Relaxed surfaces of PrYMg4 (F-43m)

Miller indices refer to the conventional cell with roughly a = 8.6 Å. A slab's termination, or an adsorbate's site, needn't be the most stable one. Unless it was free, the lattice is the bulk crystal's, which may come from another functional.

A (111) slab with H added as an adsorbate (HMg8Pr2Y2), relaxed in r2SCAN with the first 6 atoms held:
13
Lattice="6.1045 0 0 -3.0523 5.2867 0 0 0 23.659" pbc="T T F"
Mg 0 1.759 6.611
Mg -1.529 4.407 6.611
Mg 1.529 4.407 6.611
Y 3.052 1.762 8.399
Mg 0 3.524 9.02
Pr 0 0 9.645
Mg 3.039 0.015 11.526
Mg 4.549 2.645 11.54
Mg 1.501 2.647 11.577
Y 3.007 5.285 13.356
Mg 3.009 1.732 14.145
Pr -0.145 3.622 14.503
H 1.628 0.282 14.797

A (111) slab with H added as an adsorbate (HMg8Pr2Y2), relaxed in r2SCAN with the first 6 atoms held:
13
Lattice="6.1045 0 0 -3.0523 5.2867 0 0 0 23.659" pbc="T T F"
Mg 0 1.759 6.611
Mg -1.529 4.407 6.611
Mg 1.529 4.407 6.611
Y 3.052 1.762 8.399
Mg 0 3.524 9.02
Pr 0 0 9.645
Mg 3.052 0.017 11.55
Mg -1.527 2.651 11.553
Mg 1.527 2.651 11.553
Y 0 0.039 13.364
Mg 3.052 1.81 14.153
Pr 0 3.578 14.505
H 3.052 3.694 14.895

A (111) slab with H added as an adsorbate (HMg8Pr2Y2), relaxed in r2SCAN with the first 6 atoms held:
13
Lattice="6.1045 0 0 -3.0523 5.2867 0 0 0 23.659" pbc="T T F"
Mg 0 1.759 6.611
Mg -1.529 4.407 6.611
Mg 1.529 4.407 6.611
Y 3.052 1.762 8.399
Mg 0 3.524 9.02
Pr 0 0 9.645
Mg -1.525 2.644 11.505
Mg 1.525 2.644 11.505
Mg 0 5.286 11.505
Y 0 0 13.334
Mg 3.052 1.762 13.981
Pr 0 3.524 14.389
H 0 0 15.404
